Relaxed structures from a DFT study of N on O's site in a stack of monoclinic HfO2(010) between TiN(001) electrodes

They can include metastable forms and reference structures, such as a clean host or a free molecule. Learned potentials proposed many of the starting structures, and made any amorphous part.

A periodic cell (Hf56N60O112Ti60), relaxed in r2SCAN:
288
Lattice="10.59 0 0 3.6134 10.0883 0 0.1023 0.1834 29.9502" pbc="T T T"
Ti 3.243 1.38 0.036
N 10.01 4.473 0.006
Ti 7.97 4.891 0.037
N 5.907 5.298 0.021
Ti 3.838 5.799 0.008
N 12.365 6.154 0.023
Ti 10.345 6.574 0.002
Ti 6.228 7.403 0.035
Ti 8.595 9.095 0.011
N 6.524 9.473 0.025
N 9.36 0.241 0.074
Ti 7.319 0.665 0.067
N 5.254 1.084 0.071
Ti 9.649 2.355 0.083
Ti 5.651 3.174 0.06
Ti 12.016 4.113 0.07
N 10.654 8.662 0.081
Ti 4.418 9.835 0.08
Ti 12.643 8.246 0.172
N 3.207 1.505 2.094
Ti 1.147 1.921 2.104
N 9.686 2.368 2.134
Ti 7.637 2.786 2.124
N 5.582 3.196 2.119
Ti 3.525 3.622 2.068
N 1.465 4.032 2.111
Ti 10.004 4.471 2.123
N 7.948 4.883 2.11
Ti 5.895 5.303 2.123
N 3.836 5.719 2.095
N 10.311 6.566 2.125
Ti 8.258 6.984 2.126
N 6.21 7.391 2.109
Ti 4.163 7.809 2.094
N 12.677 8.244 2.142
N 8.563 9.078 2.134
Ti 6.522 9.484 2.135
N 4.452 9.913 2.137
Ti 9.37 0.28 2.164
N 7.32 0.678 2.159
Ti 5.26 1.084 2.163
Ti 12.361 6.126 2.151
Ti 10.6 8.665 2.175
N 5.257 1.097 4.245
Ti 3.198 1.519 4.221
N 1.148 1.935 4.215
Ti 9.676 2.364 4.245
Ti 5.572 3.205 4.227
N 3.515 3.616 4.206
Ti 1.465 4.039 4.212
N 9.993 4.466 4.246
Ti 7.942 4.882 4.246
N 5.882 5.302 4.223
Ti 3.83 5.716 4.219
N 12.364 6.142 4.239
N 8.249 6.984 4.249
Ti 6.188 7.403 4.238
N 4.141 7.817 4.234
Ti 4.446 9.912 4.242
N 9.369 0.259 4.272
Ti 7.317 0.686 4.283
N 7.626 2.785 4.258
Ti 10.301 6.566 4.272
Ti 12.676 8.249 4.264
N 10.615 8.668 4.277
Ti 8.565 9.071 4.277
N 6.503 9.497 4.253
Ti 5.249 1.096 6.33
N 3.194 1.516 6.335
Ti 1.14 1.936 6.311
N 9.674 2.369 6.344
N 5.559 3.203 6.345
Ti 3.508 3.613 6.325
N 1.46 4.041 6.322
Ti 5.87 5.314 6.316
N 3.821 5.717 6.346
Ti 12.365 6.147 6.33
Ti 9.38 0.272 6.399
N 7.31 0.686 6.383
Ti 7.609 2.8 6.404
Ti 9.999 4.465 6.379
N 7.93 4.89 6.356
N 10.302 6.573 6.36
Ti 8.231 6.981 6.379
N 6.186 7.402 6.372
Ti 4.139 7.807 6.369
N 12.672 8.249 6.354
Ti 10.61 8.67 6.404
N 8.553 9.086 6.372
Ti 6.489 9.503 6.378
N 4.444 9.921 6.353
Ti 7.262 0.716 8.418
N 5.242 1.098 8.418
Ti 3.182 1.551 8.413
N 1.135 1.948 8.384
Ti 9.734 2.377 8.382
Ti 5.48 3.207 8.414
Ti 1.536 4.019 8.384
Ti 7.855 4.921 8.402
N 5.865 5.3 8.429
N 12.362 6.156 8.433
Ti 10.338 6.584 8.403
Ti 12.706 8.218 8.398
Ti 8.546 9.12 8.415
Ti 4.445 9.933 8.411
N 3.503 3.602 8.478
N 10.017 4.477 8.537
Ti 3.825 5.696 8.453
Ti 6.135 7.355 8.47
N 4.12 7.801 8.52
N 9.378 0.315 8.615
N 7.575 2.809 8.577
N 8.229 6.968 8.569
N 10.605 8.698 8.643
N 6.491 9.519 8.571
O 3.12 1.524 10.476
O 9.527 2.506 10.519
O 5.419 3.144 10.546
O 1.546 3.975 10.471
O 3.761 5.43 10.515
O 10.221 6.577 10.512
O 6.292 7.538 10.533
O 12.617 8.445 10.5
O 8.074 4.861 10.575
O 8.54 8.981 10.552
O 4.463 9.885 10.628
O 7.425 0.724 10.747
Hf 10.267 4.48 10.688
Hf 7.332 2.893 10.785
Hf 6.467 9.649 10.795
Hf 9.599 0.472 10.861
Hf 10.561 8.766 10.935
Hf 8.096 6.891 11.049
Hf 3.425 3.396 11.216
Hf 3.178 7.041 11.384
O 9.625 7.78 12.548
O 4.35 7.757 12.709
O 9.883 1.28 12.78
O 7.237 3.296 12.847
O 9.839 4.314 12.774
O 12.521 6.278 12.806
O 6.756 9.109 12.812
O 11.907 9.1 12.806
O 4.236 1.684 12.905
O 4.385 4.377 12.874
O 7.3 6.247 12.863
O 2.024 3.384 12.963
Hf 10.893 2.846 13.811
Hf 5.495 2.93 13.835
Hf 5.887 7.397 13.851
Hf 11.076 7.392 13.854
Hf 8.244 4.892 14.094
Hf 2.918 4.939 14.198
Hf 3.918 0.204 14.3
Hf 12.828 10.161 14.349
O 5.649 1.187 14.914
O 4.591 6.13 14.904
O 9.838 6.102 14.855
O 10.876 1.193 15.018
O 9.493 3.628 15.326
O 6.842 3.849 15.322
O 6.031 8.81 15.316
O 11.312 8.777 15.334
O 4.185 3.679 15.421
O 1.508 3.823 15.368
O 8.602 8.929 15.444
O 7.181 6.339 15.467
O 12.429 6.35 15.454
O 3.31 8.877 15.465
O 8.178 1.169 15.646
O 2.872 1.203 15.674
Hf 10.84 5.135 16.399
Hf 5.576 5.156 16.413
Hf 4.791 10.132 16.414
Hf 10.071 10.137 16.388
Hf 8.184 2.852 16.841
Hf 7.408 7.943 16.838
Hf 2.887 2.863 16.897
Hf 12.686 7.927 16.867
O 6.477 1.802 17.509
O 5.66 6.867 17.513
O 10.939 6.85 17.507
O 1.201 1.792 17.555
O 9.603 4.245 17.849
O 1.663 4.286 17.948
O 4.325 4.257 17.904
O 6.973 4.263 17.946
O 3.529 9.293 17.941
O 6.191 9.303 17.938
O 8.834 9.295 17.937
O 11.473 9.291 17.951
O 3.839 1.805 18.332
O 9.107 1.804 18.311
O 3.011 6.808 18.265
O 8.313 6.815 18.263
Hf 5.566 2.868 19.005
Hf 10.838 2.875 18.993
Hf 4.73 7.902 19.007
Hf 10.019 7.899 19.005
Hf 8.248 5.103 19.441
Hf 7.435 10.162 19.445
Hf 2.968 5.117 19.451
Hf 12.712 10.176 19.452
O 5.543 1.149 20.134
O 10.814 1.153 20.095
O 4.682 6.178 20.106
O 9.976 6.171 20.107
O 5.98 8.8 20.446
O 1.543 3.737 20.452
O 6.839 3.725 20.471
O 9.471 3.719 20.534
O 11.275 8.789 20.479
O 4.194 3.739 20.572
O 3.335 8.782 20.552
O 8.641 8.775 20.565
O 2.897 1.133 20.915
O 7.301 6.193 20.862
O 12.641 6.201 20.91
O 8.18 1.134 20.956
Hf 1.135 0.138 21.585
Hf 5.618 5.122 21.599
Hf 10.909 5.122 21.573
Hf 10.057 10.191 21.623
Hf 2.908 2.834 22.045
Hf 7.324 7.899 21.995
Hf 12.643 7.927 22.023
Hf 8.233 2.84 22.104
O 1.163 1.854 22.684
O 10.94 6.821 22.735
O 5.589 6.865 22.7
O 6.475 1.78 22.829
O 9.61 4.329 23.013
O 3.456 9.387 23.047
O 6.946 4.234 23.096
O 1.751 4.25 23.088
O 4.322 4.269 23.108
O 6.134 9.32 23.066
O 8.74 9.331 23.098
O 11.42 9.29 23.114
O 8.263 6.839 23.417
O 9.272 1.819 23.542
O 3.741 1.817 23.605
O 2.961 6.945 23.57
Hf 10.879 3.04 24.211
Hf 9.945 7.886 24.168
Hf 4.711 8.092 24.16
Hf 5.463 2.885 24.272
Hf 2.998 5.2 24.549
Hf 8.156 5.142 24.598
Hf 7.342 10.059 24.632
Hf 12.616 10.102 24.657
O 5.194 1.235 25.532
O 11.847 4.79 25.454
O 4.709 6.539 25.52
O 0.873 1.827 25.644
O 9.355 3.773 25.618
O 6.776 3.906 25.606
O 9.604 6.339 25.579
O 8.553 8.7 25.593
O 11.145 8.871 25.566
O 5.853 9.059 25.61
O 4.118 3.942 25.72
O 3.289 8.85 25.682
O 7.97 1.337 25.775
Hf 9.992 10.134 26.631
Hf 5.999 5.427 26.915
Hf 10.494 4.862 27.042
Hf 7.878 2.857 27.226
Hf 8.458 7.267 27.239
Hf 4.526 8.12 27.233
Hf 1.119 1.821 27.638
O 8.091 5.062 27.729
O 3.14 1.816 27.805
Hf 3.678 3.743 27.781
O 4.08 5.925 27.843
O 6.397 7.357 27.751
O 9.837 2.804 27.889
O 5.796 3.513 27.891
O 1.6 4.038 27.883
O 10.342 6.649 27.932
O 4.453 9.982 27.939
O 8.867 9.157 27.984
O 7.293 1.079 28.064
N 4.23 7.996 29.763
N 1.235 2.068 29.897
N 7.756 2.98 29.906
N 3.637 3.793 29.893
N 8.367 7.161 29.88
